Relaxed structures from a DFT study of a Si dangling bond (backed by two Si and one O) near the interface of Al-doped HfO2/SiO2 on Si(001)

They can include metastable forms and reference structures, such as a clean host or a free molecule. Learned potentials proposed many of the starting structures, and made any amorphous part.

A periodic cell (Al8H8Hf60O260Si244), relaxed in HSE06:
580
Lattice="10.8885 10.8885 0 -10.8885 10.8885 0 1.0586 -0.7859 38.2747" pbc="T T T"
O -7.895 13.688 0.151
O 2.994 13.688 0.151
Si -1.474 9.184 0.292
Si -1.474 20.073 0.292
Si -8.906 12.441 0.41
Si 1.983 12.441 0.41
Si -0.918 4.242 0.482
Si 1.236 6.488 0.54
Si -0.918 15.13 0.482
Si 1.236 17.377 0.54
Si -3.619 6.92 0.563
Si -4.413 11.645 0.579
Si 6.475 11.645 0.579
Si -3.619 17.808 0.563
Si -6.064 9.928 0.661
Si 4.825 9.928 0.661
Si -6.769 14.732 0.672
Si 4.12 14.732 0.672
Si 0.248 2.603 1.682
Si 0.118 8.129 1.745
Si -2.552 10.768 1.704
Si 8.336 10.768 1.704
Si 0.249 13.492 1.682
Si 0.118 19.017 1.745
Si -5.184 8.118 1.839
Si 5.704 8.118 1.839
Si -7.878 10.848 1.801
Si 3.01 10.848 1.801
Si -2.463 5.362 1.852
Si 2.888 5.42 1.853
Si -5.228 13.464 1.86
Si 5.661 13.464 1.86
Si -2.463 16.25 1.852
Si 2.888 16.308 1.853
Si -1.154 1.267 3.031
Si -1.154 12.156 3.031
Si -3.852 3.986 3.14
Si -6.602 6.777 3.15
Si 4.287 6.777 3.15
Si -9.324 9.468 3.058
Si 1.565 9.468 3.058
Si -3.852 14.874 3.14
Si 1.554 3.974 3.155
Si -1.159 6.766 3.207
Si -3.815 9.43 3.214
Si 7.074 9.43 3.214
Si 1.554 14.862 3.155
Si -1.159 17.655 3.207
Si -6.61 12.185 3.262
Si 4.278 12.185 3.262
Si -10.679 10.824 4.437
Si 0.21 10.824 4.437
Si -2.477 2.631 4.466
Si -5.23 5.376 4.475
Si 0.214 5.366 4.506
Si -7.975 8.132 4.481
Si 2.913 8.132 4.481
Si -5.213 10.802 4.54
Si 5.675 10.802 4.54
Si -2.477 13.52 4.466
Si -5.23 16.265 4.475
Si 0.214 16.255 4.506
Si -2.502 8.086 4.587
Si -7.977 13.557 4.561
Si 2.911 13.557 4.561
Si -2.502 18.975 4.587
Si 1.58 6.741 5.84
Si 1.58 17.63 5.84
Si 1.542 1.285 5.862
Si -1.155 4.01 5.856
Si 4.302 4.038 5.857
Si -3.892 6.72 5.888
Si 6.996 6.72 5.888
Si -6.61 9.46 5.874
Si -1.121 9.476 5.853
Si 4.279 9.46 5.874
Si -3.85 12.19 5.85
Si 1.542 12.174 5.862
Si 7.038 12.19 5.85
Si -1.155 14.899 5.856
Si 4.302 14.926 5.857
Si -1.121 20.364 5.853
Si 0.2 2.657 7.225
Si -2.517 5.363 7.233
Si 2.947 5.399 7.201
Si -5.255 8.094 7.233
Si 0.216 8.097 7.203
Si 5.633 8.094 7.233
Si -7.971 10.828 7.229
Si -2.495 10.83 7.197
Si 2.918 10.828 7.229
Si 8.394 10.83 7.197
Si 0.2 13.546 7.225
Si -5.227 13.554 7.199
Si 5.662 13.554 7.199
Si -2.517 16.251 7.233
Si 2.947 16.288 7.201
Si 0.216 18.985 7.203
Si 1.588 4.036 8.547
Si -3.87 9.484 8.549
Si 7.018 9.484 8.549
Si 1.588 14.925 8.547
Si -1.162 1.29 8.573
Si -3.886 4.009 8.583
Si -6.611 6.738 8.591
Si 4.277 6.738 8.591
Si -1.151 6.753 8.577
Si -9.338 9.454 8.571
Si 1.55 9.454 8.571
Si -6.59 12.203 8.569
Si -1.162 12.179 8.573
Si 4.298 12.203 8.569
Si -3.886 14.898 8.583
Si -1.151 17.641 8.577
Si 0.181 -0.081 9.928
Si -2.532 2.633 9.923
Si 2.931 2.68 9.923
Si -5.244 5.377 9.936
Si 0.243 5.396 9.917
Si 5.644 5.377 9.936
Si -7.981 8.105 9.924
Si -2.527 8.133 9.922
Si 2.908 8.105 9.924
Si 8.362 8.134 9.922
Si -5.213 10.847 9.927
Si 0.181 10.808 9.928
Si 5.675 10.847 9.927
Si -2.532 13.521 9.923
Si 2.931 13.568 9.923
Si 0.243 16.284 9.917
Si 1.556 1.291 11.237
Si -1.134 3.998 11.201
Si -6.606 9.476 11.228
Si 4.282 9.476 11.228
Si 1.556 12.179 11.237
Si -1.134 14.886 11.201
Si 4.293 4.022 11.308
Si -3.902 6.782 11.26
Si 1.572 6.766 11.323
Si 6.986 6.782 11.26
Si -1.197 9.49 11.327
Si 9.692 9.49 11.327
Si -3.862 12.187 11.343
Si 7.026 12.187 11.343
Si 4.293 14.911 11.308
Si 1.572 17.655 11.323
Si -2.47 5.399 12.495
Si -2.47 16.288 12.495
Si 0.167 2.614 12.583
Si -5.301 8.132 12.625
Si 5.587 8.132 12.625
Si -7.938 10.848 12.573
Si 2.95 10.848 12.573
Si 0.167 13.502 12.583
Si 2.964 5.409 12.669
Si 0.18 8.137 12.665
Si -5.228 13.563 12.684
Si 5.661 13.563 12.684
Si 2.964 16.298 12.669
Si 0.18 19.025 12.665
Si -2.541 10.826 12.767
Si 8.348 10.826 12.767
Si 1.55 3.995 13.868
Si -3.836 4.134 13.903
Si -9.308 9.52 13.95
Si 1.58 9.52 13.95
Si 1.55 14.883 13.868
Si -3.836 15.023 13.903
Si -1.197 6.735 13.951
Si -6.598 12.171 14.002
Si 4.29 12.171 14.002
Si -1.197 17.623 13.951
Si -1.157 1.326 14.105
Si -6.586 6.76 14.089
Si 4.302 6.76 14.089
Si -3.982 9.453 14.066
Si 6.906 9.453 14.066
Si -1.157 12.214 14.105
Si -3.006 7.63 15.142
Si 7.883 7.63 15.142
Si 2.739 2.521 15.226
Si -0.002 5.125 15.178
Si -4.667 5.904 15.204
Si 6.222 5.904 15.204
Si 2.739 13.409 15.226
Si -0.002 16.014 15.178
Si 0.585 0.257 15.325
Si -2.306 3.043 15.277
Si -7.856 8.323 15.339
Si 3.032 8.323 15.339
Si 0.585 11.145 15.325
Si -2.306 13.931 15.277
Si -5.628 10.538 15.419
Si 5.26 10.538 15.419
O -1.126 4.08 15.728
O -1.126 14.968 15.728
O 1.641 1.42 15.754
O -6.741 9.409 15.825
O 4.147 9.409 15.825
O 1.641 12.309 15.754
H 3.351 3.183 16.403
H 3.351 14.072 16.403
O 0.805 5.64 16.486
H -2.651 7.957 16.541
H 8.237 7.957 16.541
O 0.805 16.529 16.486
O 2.261 7.79 16.681
O -3.095 13.567 16.659
O 7.793 13.567 16.659
O 2.261 18.678 16.681
O -4.773 5.432 16.771
O 6.116 5.432 16.771
O 0.257 10.45 16.769
O 11.146 10.45 16.769
O -5.204 11.169 16.848
O 5.684 11.169 16.848
Si 1.176 6.868 17.448
Si 1.176 17.756 17.448
O -1.195 1.428 17.823
O -0.189 7.646 17.807
O -1.195 12.316 17.823
O -0.189 18.534 17.807
Si -0.388 10.973 18.144
Si 10.501 10.973 18.144
Si -2.605 13.033 18.102
Si 8.283 13.033 18.102
O 4.027 5.148 18.232
O 4.027 16.036 18.232
Si -5.313 5.592 18.27
Si 5.576 5.592 18.27
Si -4.897 11.001 18.433
Si 5.992 11.001 18.433
O -4.369 9.509 18.712
O 6.52 9.509 18.712
O -1.371 9.814 18.675
O 9.517 9.814 18.675
O -3.691 12.04 18.709
O 7.197 12.04 18.709
O 1.769 6.305 18.833
O -5.18 7.096 18.818
O 5.709 7.096 18.818
O 1.77 17.193 18.833
O -2.612 7.577 18.969
O 8.276 7.578 18.969
Si -1.145 8.236 18.956
Si -1.145 19.125 18.956
O -2.363 3.283 19.222
O -2.363 14.172 19.222
O -4.546 15.524 19.307
O 6.343 15.524 19.307
O 0.654 0.414 19.352
Si 2.908 5.305 19.376
Si -4.085 8.109 19.432
Si 6.803 8.109 19.432
O 0.654 11.303 19.352
O -6.103 11.353 19.431
O 4.785 11.353 19.431
Si 2.908 16.193 19.376
O 2.261 3.849 19.708
O 2.261 14.737 19.708
Si -3.337 4.106 20.208
Si -3.337 14.994 20.208
O -0.456 8.08 20.406
O -0.456 18.968 20.406
O 3.567 5.918 20.72
O 3.567 16.806 20.72
O -2.415 5.316 20.802
O -2.415 16.204 20.802
Si 0.239 0.758 20.88
Si 0.239 11.646 20.88
O -4.147 8.176 21.043
O 6.742 8.176 21.043
O -1.388 11.87 20.956
O 9.5 11.87 20.956
Si 2.238 3.105 21.141
Si 2.238 13.993 21.141
O 0.93 2.145 21.339
O -4.069 11.1 21.319
O 6.819 11.1 21.319
O 0.93 13.034 21.339
Hf -6.059 11.61 21.401
Hf 4.83 11.61 21.401
O -7.338 13.144 21.441
O 3.55 13.144 21.441
O -3.984 14.142 21.44
O 6.905 14.142 21.44
O 0.608 10.41 21.858
Si -2.607 11.348 21.854
Si 8.281 11.348 21.854
O 0.608 21.298 21.858
Si -1.817 5.683 22.244
O 1.878 7.906 22.195
Hf -0.031 8.582 22.22
O -7.071 10.183 22.211
O 3.818 10.183 22.211
Si -1.817 16.571 22.244
O 1.878 18.795 22.195
Hf -0.031 19.471 22.22
O 2.071 4.287 22.269
O 2.071 15.176 22.269
O -0.265 5.435 22.526
Hf 2.956 6.329 22.524
Al -3.302 8.478 22.489
Al 7.586 8.478 22.489
O -2.08 9.864 22.513
O 8.809 9.864 22.513
O -0.265 16.323 22.526
Hf 2.956 17.217 22.524
O -1.949 7.3 22.64
O -1.949 18.188 22.64
O -2.786 12.219 23.232
O 8.102 12.219 23.232
O -2.739 4.807 23.284
O -2.739 15.696 23.284
O -5.611 12.432 23.398
O 5.278 12.432 23.398
Hf -4.104 13.843 23.401
Hf 6.785 13.843 23.401
O -6.723 7.56 23.507
O 4.166 7.56 23.507
Al 0.82 4.452 23.571
Al 0.82 15.34 23.571
Hf -8.007 9.345 23.66
Hf 2.882 9.345 23.66
O -3.962 8.884 24.073
O 6.926 8.884 24.073
O 0.762 8.782 24.242
O 0.762 19.67 24.242
O 1.867 5.771 24.278
O -5.756 14.72 24.339
O 5.133 14.72 24.339
O 1.867 16.659 24.278
O -0.508 3.76 24.602
O -0.508 14.648 24.602
O 2.005 3.188 24.675
Hf -2.37 10.598 24.68
Hf 8.518 10.598 24.68
O -8.207 11.252 24.672
O 2.681 11.252 24.672
O -0.609 11.475 24.677
O 10.279 11.475 24.677
O 2.005 14.076 24.675
Hf -7.046 13.036 24.782
Hf 3.843 13.036 24.782
Hf -5.354 7.845 25.24
Hf 5.534 7.845 25.24
Hf -2.159 5.04 25.255
O -3.973 6.122 25.303
O 6.916 6.122 25.303
Hf -2.159 15.928 25.255
O -6.95 9.205 25.433
O 3.938 9.205 25.433
O -3.372 14.255 25.38
O 7.517 14.255 25.38
Hf 0.32 2.08 25.462
Hf 0.32 12.968 25.462
O -0.719 6.271 25.799
O -0.719 17.16 25.799
O 4.288 6.199 25.924
O -3.311 11.687 25.896
O 7.577 11.687 25.896
O 4.288 17.087 25.924
Hf 0.125 8.121 26.029
O -1.613 9.269 26.034
O 9.276 9.269 26.034
Hf 0.125 19.01 26.029
Hf 2.464 5.156 26.083
Hf 2.464 16.044 26.083
Hf 5.699 4.686 26.157
Hf 5.699 15.575 26.157
O -6.44 12.13 26.476
O 4.448 12.13 26.476
O 3.853 3.711 26.631
O 3.853 14.6 26.631
Hf -7.907 10.628 26.724
Hf 2.981 10.628 26.724
O 1.61 1.437 26.863
O 1.61 12.325 26.863
O 1.524 6.746 27.016
O -4.637 8.436 27.02
O 6.252 8.436 27.02
O 1.524 17.634 27.016
O 1.431 9.283 27.123
O 1.431 20.171 27.123
O -0.81 2.194 27.189
O 0.952 4.232 27.154
Hf -2.824 13.095 27.203
O -0.81 13.082 27.189
Hf 8.065 13.095 27.203
O 0.952 15.121 27.154
O -2.227 4.599 27.356
O -2.227 15.488 27.356
O -4.639 14.086 27.596
O 6.25 14.086 27.596
O -4.792 5.802 27.92
O 6.096 5.802 27.92
O -0.874 7.653 27.885
O -0.874 18.542 27.885
Hf -0.483 5.623 28.006
Hf -2.161 9.247 28.047
Hf 8.727 9.247 28.047
Hf -0.482 16.511 28.006
O -7.07 9.042 28.235
O 3.818 9.042 28.235
Hf -6.46 13.226 28.342
Hf 4.428 13.226 28.342
O -2.949 11.209 28.355
O 7.94 11.209 28.355
Hf 0.98 2.57 28.515
Hf 0.98 13.459 28.515
O -7.799 11.61 28.622
O 3.09 11.61 28.622
Hf -5.286 7.636 28.738
Hf 5.602 7.636 28.738
Hf 2.026 7.937 28.664
Hf 2.026 18.825 28.664
O 3.604 6.573 29.029
O 3.604 17.462 29.029
O 2.774 3.355 29.119
O -0.672 9.985 29.076
O 10.216 9.985 29.076
O 2.774 14.243 29.119
Hf -3.794 4.662 29.204
Hf -3.794 15.55 29.204
O -3.253 8.215 29.337
O 7.635 8.215 29.337
O -2.942 13.664 29.439
O 7.947 13.664 29.439
O -0.065 4.05 29.484
O -5.47 11.779 29.51
O 5.418 11.779 29.51
O -0.065 14.938 29.484
O 0.765 6.535 29.609
O 0.765 17.423 29.609
O 5.21 3.847 29.834
O -1.977 5.726 29.772
O 5.21 14.736 29.834
O -1.977 16.614 29.772
Hf -7.04 10.283 29.94
Hf 3.848 10.283 29.94
O -9.022 9.432 30.14
O 1.867 9.432 30.14
Hf -3.489 11.91 30.102
Hf 7.4 11.91 30.102
Hf 3.595 4.983 30.233
Hf 3.595 15.871 30.233
O 0.839 1.492 30.315
O 0.839 12.381 30.315
O -4.437 6.281 30.453
O 6.452 6.281 30.453
O -5.838 8.645 30.488
O 5.051 8.645 30.488
Al -2.807 7.064 30.739
Al 8.081 7.064 30.739
Hf 0.064 10.45 30.776
Hf 10.953 10.45 30.776
Hf 0.041 5.318 31.052
Hf 0.041 16.206 31.052
O -1.975 11.043 31.163
O 8.913 11.043 31.163
O 1.969 4.818 31.465
O 1.969 15.707 31.465
O 4.04 6.112 31.824
O -7.069 10.782 31.829
O 3.819 10.782 31.829
O -4.33 11.165 31.849
O 6.559 11.165 31.849
O 4.04 17 31.824
Al 1.223 2.183 31.931
Al 1.223 13.072 31.931
O -1.412 6.601 32.035
O -3.401 8.221 32.004
O 7.488 8.221 32.004
O -1.412 17.49 32.035
O -0.783 9.143 32.241
O 10.105 9.143 32.241
Hf -5.45 7.589 32.27
Hf 5.439 7.589 32.27
O -0.007 3.446 32.381
O -0.007 14.335 32.381
O 0.93 7.033 32.538
O 0.93 17.922 32.538
O 0.579 0.645 32.651
O 2.766 2.457 32.656
Si -5.738 10.865 32.694
Si 5.15 10.865 32.694
O 0.579 11.534 32.651
O 2.766 13.346 32.656
Hf -2.92 9.992 32.766
Hf 7.969 9.992 32.766
Si -0.505 7.678 32.906
Si -0.505 18.567 32.906
O -4.608 6.028 33.225
O 6.28 6.027 33.225
O -3.596 14.322 33.165
O 7.292 14.322 33.165
Hf 2.554 6.002 33.265
O -5.206 9.445 33.261
O 5.682 9.445 33.261
Hf 2.554 16.89 33.265
O -7.36 7.974 33.376
O 3.529 7.974 33.376
O -5.771 12.246 33.505
O 5.117 12.246 33.505
O 4.701 3.899 33.552
O -1.718 12.302 33.624
O 9.171 12.302 33.624
O 4.701 14.788 33.552
Si 3.95 2.464 33.732
Si 3.95 13.352 33.732
Si -4.69 15.426 33.77
Si 6.199 15.426 33.77
Si 0.071 3.704 34.048
Si 0.071 14.592 34.048
Si -0.195 0.927 34.055
Si -0.195 11.815 34.055
O 1.067 4.905 34.227
Si -2.583 13.602 34.233
Si 8.306 13.602 34.233
O 1.067 15.794 34.227
O -0.773 7.962 34.499
O -0.773 18.851 34.499
O -1.459 3.841 34.588
O -1.459 14.73 34.588
O 0.533 2.241 34.662
Si -7.674 8.834 34.728
Si 3.214 8.834 34.728
O -7.388 10.421 34.688
O -3.27 10.413 34.692
O 3.501 10.421 34.688
O 7.619 10.413 34.692
O 0.533 13.13 34.662
O 3.475 5.843 35.016
O 1.63 8.617 34.987
O -0.217 10.521 34.993
O 10.672 10.521 34.993
O 3.475 16.731 35.016
O 1.63 19.505 34.987
O 3.512 2.09 35.258
O -4.269 4.567 35.315
O 3.512 12.978 35.258
O -4.269 15.455 35.315
Si 0.132 8.986 35.439
O -3.385 12.928 35.448
O 7.503 12.928 35.448
Si 0.132 19.874 35.439
Si -3.801 11.402 35.859
Si 7.087 11.402 35.859
Si -6.995 11.508 35.862
Si 3.893 11.508 35.862
O -6.85 8.198 35.956
O 4.039 8.198 35.956
O -5.407 11.346 36.163
O 5.481 11.346 36.163
Si 3.909 6.621 36.339
Si 3.909 17.509 36.339
Si -4.505 4.947 36.841
Si 6.383 4.947 36.841
O -5.571 6.144 36.953
O 5.318 6.144 36.953
O -0.024 8.877 37.031
O -0.024 19.765 37.031
O -7.963 11.129 37.119
O 2.926 11.129 37.119
O -3.038 11.106 37.254
O 7.85 11.106 37.254
H -0.515 2.905 37.543
O -3.125 5.426 37.489
O 2.814 6.494 37.502
H -5.292 8.823 37.523
H 5.597 8.823 37.523
H -0.515 13.793 37.543
O -3.125 16.314 37.489
O 2.814 17.382 37.502
O -5.03 14.525 37.594
O 5.858 14.525 37.594
O 1.254 4.566 38.27
O -1.501 7.23 38.269
O 1.254 15.454 38.27
O -1.501 18.119 38.269
